Relaxed structures from a DFT study of an O vacancy in a stack of orthorhombic Hf0.5Zr0.5O2 between W(001) electrodes

They can include metastable forms and reference structures, such as a clean host or a free molecule. Learned potentials proposed many of the starting structures, and made any amorphous part.

A periodic cell (Hf30O119W78Zr30), relaxed in r2SCAN:
257
Lattice="11.3919 0 0 0.3881 11.6729 0 0.2704 -0.4301 26.0584" pbc="T T T"
W 10.192 6.913 0.033
W 9.466 11.422 0.048
W 10.852 2.38 0.074
W 3.951 3.288 0.097
W 8.284 4.199 0.058
W 8.672 1.981 1.429
W 10.542 4.676 1.43
W 9.8 9.139 1.44
W 2.795 10.014 1.433
W 7.235 10.935 1.428
W 11.259 0.164 1.452
W 4.223 1.082 1.537
W 1.697 2.876 1.461
W 6.135 3.769 1.46
W 3.584 5.523 1.513
W 7.978 6.476 1.458
W 0.982 7.375 1.466
W 5.424 8.29 1.504
W 2.067 0.616 3.1
W 6.473 1.527 3.062
W 10.891 2.431 3.09
W 3.901 3.321 3.132
W 8.332 4.227 3.11
W 1.328 5.099 3.065
W 5.776 6.021 3.081
W 10.167 6.913 3.1
W 3.196 7.786 3.065
W 7.609 8.702 3.091
W 0.628 9.589 3.099
W 5.013 10.482 3.061
W 9.453 11.384 3.079
W 7.239 10.956 4.535
W 11.279 0.174 4.601
W 4.274 1.066 4.607
W 8.69 1.985 4.586
W 1.713 2.867 4.605
W 6.119 3.777 4.6
W 10.506 4.68 4.612
W 3.538 5.556 4.642
W 7.965 6.48 4.648
W 0.982 7.346 4.625
W 5.399 8.243 4.649
W 9.831 9.146 4.642
W 2.83 10.041 4.599
W 6.516 1.579 6.211
W 10.89 2.434 6.196
W 1.284 5.047 6.213
W 5.75 5.959 6.199
W 3.167 7.791 6.208
W 7.632 8.783 6.238
W 0.677 9.616 6.234
W 5.02 10.451 6.194
W 9.452 11.379 6.176
W 2.074 0.6 6.279
W 3.908 3.337 6.268
W 8.269 4.232 6.273
W 10.153 6.891 6.289
W 7.227 11.04 7.481
W 4.33 1.076 7.59
W 11.137 0.142 7.68
W 8.913 1.972 7.688
W 1.697 2.859 7.668
W 6.046 3.803 7.737
W 10.362 4.656 7.734
W 0.986 7.321 7.692
W 2.93 9.978 7.705
W 3.445 5.588 7.824
W 7.896 6.804 7.818
W 5.392 7.885 7.828
W 10.136 9.125 7.898
O 9.876 0.99 9.329
O 1.926 6.176 9.267
O 4.422 6.863 9.296
O 7.156 11.088 9.388
O 4.397 0.97 9.6
O 0.878 2.445 9.631
Hf 2.353 0.725 9.741
O 6.05 3.385 9.725
O 10.968 4.796 9.74
O 3.162 10.331 9.674
O 9.67 9.722 9.791
Hf 7.72 9.177 9.938
Hf 6.343 1.313 10.23
Hf 9.1 5.939 10.197
Hf 10.275 2.826 10.313
Hf 1.729 4.295 10.265
Hf 5.488 5.272 10.356
Hf 4.256 8.785 10.388
Hf 11.013 11.123 10.542
Hf 0.919 7.492 10.556
O 3.562 4.645 11.232
O 6.056 9.184 11.258
O 1.123 -0.08 11.381
O 2.612 2.129 11.434
O 7.905 2.214 11.414
O 10.497 6.908 11.391
O 11.785 9.261 11.421
O 7.362 5.863 11.453
O 9.367 4.317 11.556
O 2.648 8.118 11.576
O 7.447 11.439 11.645
O 4.925 6.921 11.675
O 10.406 1.334 11.812
O 8.32 8.367 11.832
O 0.445 3.544 11.905
O 1.396 5.898 11.864
O 5.226 1.367 12.063
O 3.952 10.382 12.089
O 5.738 4.146 12.242
O 9.948 10.685 12.294
Zr 0.962 1.664 12.687
Zr 4.115 2.937 12.666
Zr 7.669 3.941 12.744
Zr 6.587 7.577 12.724
Zr 2.081 9.959 12.723
Zr 8.494 0.68 12.78
Zr 10.992 5.205 12.842
Zr 3.301 6.286 12.771
Zr 10.112 8.708 12.768
Zr 5.769 11.024 12.759
O 5.955 9.248 13.937
O 1.07 -0.057 13.965
O 2.616 2.096 14.008
O 3.42 4.601 13.971
O 10.419 6.96 13.96
O 0.556 9.107 14.017
O 7.088 -0.216 14.132
O 7.94 2.323 14.056
O 9.46 4.486 14.052
O 5.014 6.755 14.121
O 2.551 7.311 14.419
O 11.546 2.613 14.453
O 7.047 4.987 14.536
O 0.796 5.237 14.549
O 7.756 7.565 14.464
O 4.634 0.236 14.576
O 9.749 0.616 14.594
O 5.241 2.901 14.609
O 9.506 9.546 14.624
O 3.191 9.88 14.597
Hf 2.742 0.219 15.316
Hf 6.319 1.353 15.347
Hf 9.713 2.552 15.344
Hf 1.86 3.619 15.303
Hf 5.152 4.885 15.303
Hf 8.733 6.004 15.317
Hf 0.671 7.282 15.292
Hf 4.269 8.325 15.327
Hf 7.585 9.6 15.3
Hf 11.197 10.708 15.258
O 3.365 4.381 16.548
O 10.309 6.727 16.469
O 5.806 9.059 16.529
O 0.914 -0.274 16.562
O 2.429 1.885 16.558
O 7.906 2.049 16.588
O 9.353 4.245 16.578
O 11.829 8.911 16.637
O 7.304 11.227 16.596
O 4.9 6.563 16.654
O 0.607 3.593 16.981
O 1.353 6.287 17.037
O 8.238 8.623 17.031
O 10.07 10.703 16.977
O 5.183 1.341 17.089
O 5.842 3.972 17.09
O 7.636 6.011 17.112
O 3.121 8.327 17.056
O 3.742 10.962 17.09
Zr 8.626 0.499 17.828
Zr 10.993 5.182 17.756
Zr 10.083 8.703 17.829
Zr 0.722 1.557 17.854
Zr 4.097 2.869 17.885
Zr 7.699 3.958 17.884
Zr 3.194 6.333 17.892
Zr 6.53 7.55 17.875
Zr 2.05 9.866 17.906
Zr 5.622 11.001 17.852
O 10.422 6.976 18.96
O 1.196 -0.058 19.127
O 7.045 -0.138 19.118
O 2.56 2.208 19.107
O 9.525 4.473 19.132
O 3.554 4.665 19.104
O 5.964 9.347 19.113
O 8.001 2.303 19.198
O 5.088 6.877 19.283
O 9.95 0.646 19.375
O 0.562 9.162 19.358
O 9.452 9.847 19.419
O 11.511 2.659 19.533
O 0.87 5.265 19.507
O 4.652 0.337 19.605
O 7.861 7.689 19.57
O 3.359 9.836 19.613
O 5.29 2.914 19.681
O 7.066 4.976 19.661
O 2.644 7.314 19.655
Hf 0.671 7.215 20.234
Hf 1.795 3.649 20.35
Hf 8.837 6.093 20.323
Hf 7.611 9.69 20.259
Hf 2.832 0.063 20.449
Hf 6.437 1.358 20.435
Hf 9.67 2.583 20.4
Hf 5.149 5.014 20.378
Hf 4.352 8.37 20.631
Hf 11.139 10.763 20.558
O 10.415 6.697 21.432
O 2.528 1.825 21.647
O 3.284 4.437 21.648
O 7.567 11.199 21.617
O 9.458 4.323 21.724
O 6.186 8.933 21.72
O 1.467 11.207 21.69
O 10.283 1.021 21.829
O 7.939 2.214 21.777
O 4.854 6.52 21.9
O 10.409 9.566 21.908
O 0.548 3.414 22.011
O 5.788 3.896 22.025
O 7.674 6.262 22.02
O 1.324 6.417 21.983
O 5.249 1.187 22.113
O 4.106 10.774 22.098
O 3.103 8.278 22.276
Zr 4.153 2.788 22.555
Zr 0.773 1.337 22.748
Zr 7.605 4.303 22.729
Zr 11.179 5.309 22.782
Zr 3.057 6.293 23.046
Zr 6.026 10.961 22.986
Zr 6.412 7.416 23.351
Zr 8.869 1.215 23.49
Zr 2.854 9.875 23.631
Zr 10.197 8.929 23.918
O 6.943 0.659 24.037
O 1.514 5.036 23.997
O 8.049 8.463 23.976
O 0.925 9.216 24.019
O 1.929 0.292 24.097
O 6.595 5.431 24.14
O 10.365 6.63 24.103
O 5.199 9.369 24.116
O 9.763 11 24.092
O 10.837 1.872 24.195
O 8.498 3.249 24.21
O 3.828 3.331 24.343
W 6.457 0.796 25.924
W 1.758 5.011 25.91
W 5.165 10.195 25.934
W 2.421 0.09 26.034
W 5.989 5.811 25.967
W 3.627 7.114 25.979
W 7.836 8.252 26.034
W 0.918 9.176 26.039

A periodic cell (Hf30O119W78Zr30), relaxed in r2SCAN:
257
Lattice="11.3919 0 0 0.3881 11.6729 0 0.2704 -0.4301 26.0584" pbc="T T T"
W 10.782 2.301 0.02
W 8.313 4.141 0.025
W 10.162 6.849 0.035
W 0.648 9.558 -0.002
W 9.442 11.375 0.032
W 3.96 3.28 0.058
W 11.245 0.133 1.432
W 8.656 1.948 1.425
W 1.677 2.845 1.42
W 6.127 3.747 1.439
W 10.533 4.633 1.418
W 9.795 9.113 1.442
W 2.799 10.001 1.423
W 7.222 10.921 1.424
W 4.199 1.052 1.528
W 3.573 5.521 1.502
W 7.968 6.442 1.451
W 0.977 7.346 1.473
W 5.419 8.256 1.503
W 2.055 0.6 3.088
W 6.455 1.506 3.051
W 10.879 2.405 3.067
W 3.886 3.303 3.106
W 8.319 4.2 3.094
W 1.322 5.076 3.063
W 5.765 5.998 3.074
W 10.155 6.887 3.096
W 3.19 7.773 3.061
W 7.6 8.685 3.085
W 0.617 9.573 3.098
W 5.005 10.461 3.057
W 9.437 11.365 3.071
W 7.227 10.941 4.535
W 11.263 0.158 4.59
W 4.262 1.053 4.599
W 8.675 1.967 4.579
W 1.699 2.851 4.588
W 6.104 3.762 4.588
W 10.495 4.658 4.6
W 3.527 5.541 4.635
W 7.951 6.462 4.64
W 0.969 7.328 4.619
W 5.391 8.23 4.645
W 9.819 9.129 4.641
W 2.819 10.031 4.593
W 6.501 1.565 6.204
W 10.876 2.421 6.185
W 1.274 5.036 6.208
W 5.737 5.949 6.198
W 3.156 7.783 6.198
W 7.62 8.774 6.234
W 0.662 9.61 6.232
W 5.008 10.445 6.194
W 9.435 11.368 6.175
W 2.063 0.591 6.272
W 3.893 3.327 6.254
W 8.256 4.217 6.261
W 10.136 6.878 6.281
W 7.212 11.032 7.487
W 4.315 1.072 7.589
W 11.135 0.137 7.673
W 8.896 1.97 7.682
W 1.68 2.845 7.658
W 6.033 3.795 7.726
W 10.353 4.654 7.72
W 0.967 7.328 7.682
W 2.916 9.968 7.706
W 3.439 5.599 7.811
W 7.878 6.794 7.808
W 5.38 7.903 7.826
W 10.123 9.115 7.903
O 9.858 1.011 9.329
O 1.913 6.199 9.257
O 4.402 6.877 9.293
O 7.178 11.107 9.405
O 4.384 0.97 9.606
O 0.877 2.46 9.641
Hf 2.337 0.732 9.738
O 6.032 3.4 9.725
O 10.972 4.821 9.729
O 3.144 10.341 9.681
O 9.656 9.706 9.812
Hf 7.695 9.18 9.935
Hf 6.321 1.331 10.221
Hf 1.717 4.329 10.22
Hf 9.099 5.951 10.162
Hf 10.283 2.849 10.286
Hf 5.463 5.295 10.327
Hf 4.252 8.803 10.37
Hf 0.91 7.532 10.534
Hf 10.996 11.134 10.503
O 3.524 4.661 11.237
O 6.036 9.207 11.275
O 1.086 -0.06 11.384
O 7.865 2.233 11.43
O 7.359 5.882 11.45
O 10.485 6.939 11.369
O 11.778 9.286 11.422
O 2.605 2.101 11.462
O 9.367 4.335 11.538
O 2.645 8.151 11.572
O 4.919 6.931 11.677
O 7.427 11.461 11.684
O 10.377 1.39 11.825
O 0.461 3.582 11.894
O 1.38 5.949 11.865
O 8.294 8.392 11.856
O 5.212 1.405 12.076
O 3.937 10.441 12.105
O 5.697 4.182 12.226
O 9.953 10.731 12.301
Zr 0.931 1.69 12.673
Zr 4.082 2.963 12.665
Zr 7.626 3.994 12.668
Zr 6.559 7.62 12.732
Zr 10.098 8.742 12.737
Zr 2.072 9.993 12.712
Zr 8.48 0.699 12.784
Zr 10.995 5.241 12.795
Zr 3.281 6.317 12.762
Zr 5.743 11.075 12.788
O 10.378 6.986 13.939
O 1.051 -0.025 13.973
O 2.572 2.143 14.036
O 7.923 2.389 14.034
O 9.435 4.506 14.026
O 3.401 4.636 13.981
O 0.538 9.136 14.016
O 5.943 9.301 13.964
O 4.99 6.805 14.135
O 7.083 -0.151 14.188
O 11.503 2.685 14.425
O 2.534 7.356 14.407
O 7.032 5.049 14.493
O 0.761 5.269 14.541
O 7.719 7.624 14.505
O 4.619 0.302 14.612
O 5.236 2.94 14.604
O 9.483 9.592 14.592
O 3.178 9.93 14.613
O 9.784 0.708 14.672
Hf 9.61 2.726 15.18
Hf 2.703 0.277 15.327
Hf 1.826 3.64 15.315
Hf 5.141 4.935 15.282
Hf 8.699 6.067 15.307
Hf 0.648 7.323 15.256
Hf 4.253 8.374 15.34
Hf 7.584 9.646 15.323
Hf 11.184 10.731 15.252
Hf 6.293 1.406 15.391
O 9.322 4.274 16.543
O 10.288 6.783 16.454
O 0.864 -0.168 16.603
O 2.497 1.948 16.598
O 8.059 2.009 16.583
O 3.346 4.437 16.557
O 5.793 9.075 16.564
O 4.909 6.591 16.694
O 11.799 8.961 16.653
O 7.261 11.241 16.667
O 1.354 6.287 16.942
O 9.999 10.728 16.924
O 0.457 3.486 16.956
O 5.898 3.974 17.007
O 5.221 1.382 17.135
O 7.648 6.06 17.128
O 3.081 8.361 17.052
O 8.264 8.677 17.062
O 3.722 10.995 17.076
Zr 11.008 5.234 17.683
Zr 8.508 0.415 17.912
Zr 4.116 2.95 17.885
Zr 7.697 3.988 17.89
Zr 3.176 6.357 17.875
Zr 6.544 7.609 17.921
Zr 10.089 8.763 17.877
Zr 2.053 9.928 17.906
Zr 5.564 11.025 17.913
Zr 0.893 1.677 18.106
O 10.233 1.292 18.481
O 10.522 6.984 18.945
O 2.545 2.505 19.113
O 9.59 4.476 19.095
O 3.75 4.798 19.093
O 6.108 9.415 19.128
O 1.332 -0.014 19.217
O 7.988 2.296 19.194
O 7.002 -0.066 19.254
O 0.997 5.265 19.288
O 5.233 6.98 19.411
O 0.593 9.148 19.383
O 9.527 10.245 19.378
O 3.458 9.809 19.544
O 4.58 0.439 19.583
O 5.38 2.975 19.598
O 7.146 5.023 19.642
O 2.712 7.331 19.648
O 8.116 7.814 19.585
O 11.635 2.729 19.824
Hf 0.766 7.115 20.219
Hf 9.688 2.621 20.332
Hf 8.916 6.101 20.343
Hf 5.231 5.056 20.436
Hf 7.691 9.72 20.351
Hf 6.402 1.488 20.473
Hf 2.926 -0.064 20.594
Hf 1.806 3.843 20.563
Hf 11.187 10.579 20.725
Hf 4.33 8.393 20.761
O 10.548 6.633 21.441
O 10.302 0.869 21.541
O 2.584 1.742 21.684
O 8.017 2.174 21.725
O 3.508 4.31 21.661
O 9.526 4.275 21.678
O 1.47 5.833 21.686
O 6.285 8.896 21.729
O 1.521 11.044 21.762
O 7.774 11.134 21.8
O 10.391 9.356 21.89
O 5.903 3.686 21.98
O 7.715 6.202 21.996
O 4.873 6.523 21.971
O 4.176 10.433 22.03
O 5.205 1.017 22.095
O 0.647 3.331 22.25
O 2.887 8.121 22.258
Zr 0.786 1.24 22.735
Zr 4.199 2.693 22.662
Zr 7.666 4.236 22.743
Zr 11.211 5.225 22.824
Zr 6.109 10.863 23.044
Zr 3.088 6.244 23.175
Zr 8.821 1.044 23.388
Zr 6.43 7.346 23.39
Zr 2.815 9.727 23.708
O 6.918 0.686 24.036
O 1.49 5.195 24.05
O 8.044 8.408 23.991
O 0.881 9.147 24.028
O 1.981 0.206 24.06
O 10.769 1.651 24.112
O 6.62 5.343 24.127
O 10.348 6.553 24.089
Zr 10.168 8.804 24.054
O 5.254 9.266 24.137
O 9.744 10.886 24.057
O 8.547 3.146 24.174
O 3.786 3.505 24.347
W 6.409 0.822 25.914
W 5.196 10.147 25.938
W 2.404 0.066 26.022
W 1.732 4.962 25.975
W 5.99 5.761 25.964
W 3.654 7.166 25.959
W 7.843 8.215 26.042

A periodic cell (Hf30O119W78Zr30, net moment 1 μB), relaxed in r2SCAN:
257
Lattice="11.3919 0 0 0.3881 11.6729 0 0.2704 -0.4301 26.0584" pbc="T T T"
W 10.178 6.903 0.028
W 9.457 11.412 0.039
W 10.839 2.376 0.061
W 3.969 3.289 0.08
W 8.297 4.196 0.057
W 11.252 0.157 1.442
W 8.669 1.977 1.426
W 1.693 2.866 1.443
W 10.541 4.671 1.428
W 9.799 9.135 1.437
W 2.794 10.016 1.417
W 7.233 10.938 1.425
W 4.211 1.071 1.53
W 6.135 3.766 1.455
W 3.579 5.525 1.507
W 7.973 6.471 1.456
W 0.977 7.37 1.463
W 5.423 8.283 1.499
W 2.063 0.613 3.094
W 6.468 1.523 3.055
W 10.889 2.426 3.082
W 3.899 3.317 3.12
W 8.331 4.222 3.107
W 1.329 5.095 3.061
W 5.774 6.018 3.078
W 10.165 6.909 3.097
W 3.195 7.786 3.057
W 7.607 8.701 3.086
W 0.625 9.588 3.093
W 5.011 10.477 3.057
W 9.448 11.383 3.074
W 7.237 10.954 4.533
W 11.275 0.171 4.595
W 4.272 1.063 4.601
W 8.688 1.982 4.583
W 1.712 2.864 4.596
W 6.117 3.774 4.595
W 10.506 4.676 4.608
W 3.538 5.553 4.637
W 7.963 6.477 4.644
W 0.98 7.343 4.619
W 5.399 8.241 4.643
W 9.83 9.143 4.64
W 2.828 10.039 4.592
W 6.515 1.575 6.206
W 10.889 2.431 6.191
W 1.287 5.044 6.208
W 5.75 5.957 6.196
W 3.168 7.789 6.2
W 7.631 8.779 6.234
W 0.677 9.614 6.23
W 5.019 10.45 6.191
W 9.449 11.376 6.174
W 2.074 0.597 6.274
W 3.907 3.335 6.259
W 8.269 4.228 6.27
W 10.152 6.889 6.285
W 7.224 11.037 7.481
W 4.33 1.075 7.586
W 11.142 0.14 7.675
W 8.91 1.972 7.687
W 1.696 2.852 7.661
W 6.047 3.8 7.731
W 10.365 4.657 7.729
W 0.986 7.323 7.686
W 2.931 9.971 7.704
W 3.452 5.592 7.816
W 7.898 6.799 7.814
W 5.393 7.893 7.824
W 10.14 9.123 7.898
O 9.878 0.997 9.327
O 1.934 6.178 9.259
O 4.425 6.865 9.292
O 7.166 11.087 9.393
O 4.405 0.968 9.598
O 0.889 2.445 9.633
Hf 2.36 0.723 9.733
O 6.054 3.383 9.723
O 10.985 4.802 9.738
O 3.166 10.328 9.676
O 9.673 9.716 9.797
Hf 7.721 9.171 9.932
Hf 6.348 1.313 10.221
Hf 1.74 4.3 10.244
Hf 9.111 5.938 10.18
Hf 10.294 2.833 10.298
Hf 5.491 5.274 10.339
Hf 4.27 8.787 10.377
Hf 0.931 7.5 10.541
Hf 11.019 11.124 10.52
O 3.565 4.643 11.23
O 6.064 9.185 11.265
O 1.123 -0.077 11.375
O 2.625 2.114 11.437
O 7.899 2.214 11.428
O 10.51 6.913 11.379
O 11.799 9.265 11.407
O 7.376 5.859 11.454
O 9.384 4.321 11.557
O 2.664 8.121 11.574
O 4.938 6.916 11.672
O 7.463 11.435 11.659
O 10.409 1.35 11.812
O 8.327 8.367 11.834
O 0.467 3.55 11.901
O 1.407 5.909 11.861
O 5.237 1.366 12.064
O 3.965 10.402 12.091
O 5.739 4.149 12.234
O 9.975 10.692 12.302
Zr 0.967 1.666 12.675
Zr 4.121 2.932 12.659
Zr 7.666 3.95 12.712
Zr 6.595 7.58 12.719
Zr 10.124 8.706 12.747
Zr 2.095 9.962 12.701
Zr 8.51 0.676 12.781
Zr 11.012 5.213 12.817
Zr 3.312 6.285 12.763
Zr 5.782 11.03 12.766
O 10.418 6.954 13.949
O 5.969 9.254 13.947
O 1.082 -0.061 13.956
O 2.623 2.096 14.009
O 3.439 4.599 13.969
O 0.572 9.094 14
O 7.953 2.337 14.058
O 9.485 4.463 14.06
O 5.028 6.757 14.122
O 7.111 -0.204 14.157
O 11.558 2.628 14.444
O 2.57 7.308 14.421
O 7.068 4.99 14.52
O 0.813 5.242 14.534
O 7.762 7.566 14.469
O 4.656 0.246 14.592
O 9.795 0.646 14.602
O 5.266 2.896 14.608
O 9.517 9.546 14.607
O 3.205 9.884 14.592
Hf 11.212 10.702 15.225
Hf 2.75 0.223 15.3
Hf 9.686 2.623 15.257
Hf 1.873 3.623 15.296
Hf 5.169 4.888 15.29
Hf 8.737 6.013 15.318
Hf 0.685 7.278 15.275
Hf 4.284 8.33 15.326
Hf 7.6 9.599 15.305
Hf 6.338 1.354 15.375
O 3.388 4.39 16.543
O 10.329 6.721 16.458
O 5.817 9.046 16.544
O 0.899 -0.229 16.563
O 2.486 1.893 16.558
O 8.021 1.979 16.609
O 9.363 4.225 16.583
O 11.843 8.927 16.627
O 7.293 11.198 16.632
O 4.925 6.557 16.666
O 10.066 10.734 16.925
O 0.606 3.577 16.964
O 1.373 6.284 17.015
O 8.266 8.607 17.017
O 5.222 1.342 17.112
O 5.89 3.948 17.053
O 7.657 6.01 17.116
O 3.132 8.337 17.053
O 3.747 10.961 17.068
Zr 11.017 5.188 17.745
Zr 10.104 8.72 17.812
Zr 8.576 0.409 17.916
Zr 0.842 1.576 17.92
Zr 4.132 2.891 17.875
Zr 7.716 3.957 17.906
Zr 3.209 6.348 17.89
Zr 6.551 7.557 17.892
Zr 2.065 9.882 17.904
Zr 5.602 10.993 17.876
O 10.456 7 18.947
O 1.322 -0.037 19.117
O 2.539 2.312 19.066
O 9.543 4.493 19.127
O 3.608 4.699 19.1
O 6.029 9.364 19.126
O 7.019 -0.108 19.163
O 8.045 2.29 19.214
O 10.076 0.691 19.259
O 5.119 6.906 19.315
O 9.419 9.976 19.311
O 0.554 9.198 19.365
O 11.52 2.71 19.523
O 0.897 5.284 19.471
O 4.627 0.364 19.603
O 7.081 4.988 19.647
O 2.652 7.328 19.644
O 7.923 7.713 19.578
O 3.407 9.813 19.595
O 5.326 2.925 19.653
Hf 0.692 7.22 20.231
Hf 8.859 6.099 20.336
Hf 7.646 9.685 20.308
Hf 9.7 2.606 20.422
Hf 1.795 3.692 20.373
Hf 5.167 5.027 20.395
Hf 2.877 -0.003 20.525
Hf 6.428 1.388 20.477
Hf 11.098 10.773 20.569
Hf 4.356 8.366 20.683
O 10.439 6.711 21.433
O 2.53 1.807 21.641
O 3.313 4.41 21.643
O 7.564 11.211 21.642
O 9.463 4.329 21.715
O 6.203 8.914 21.731
O 1.428 11.194 21.66
O 10.265 1.013 21.789
O 7.94 2.222 21.785
O 10.244 9.589 21.837
O 1.355 6.318 21.929
O 4.854 6.507 21.923
O 0.533 3.392 22.003
O 5.799 3.848 22.016
O 7.669 6.247 22.011
O 5.204 1.152 22.118
O 4.108 10.669 22.111
O 3.065 8.233 22.286
Zr 4.144 2.781 22.587
Zr 0.776 1.3 22.744
Zr 7.606 4.299 22.739
Zr 11.185 5.305 22.79
Zr 6.031 10.944 23.021
Zr 3.056 6.269 23.093
Zr 6.402 7.399 23.375
Zr 8.862 1.208 23.493
Zr 2.852 9.781 23.712
Zr 10.161 8.928 23.948
O 6.935 0.676 24.036
O 1.5 5.037 24.002
O 8.04 8.448 23.973
O 0.891 9.189 23.996
O 1.933 0.238 24.075
O 6.59 5.411 24.141
O 10.359 6.617 24.096
O 5.226 9.333 24.134
O 9.774 11.004 24.076
O 10.838 1.848 24.176
O 8.528 3.253 24.203
O 3.817 3.42 24.347
W 6.436 0.818 25.918
W 1.755 4.998 25.925
W 5.189 10.183 25.947
W 2.395 0.089 26.03
W 5.98 5.8 25.973
W 3.621 7.139 25.967
W 7.846 8.25 26.032
W 0.905 9.162 26.036
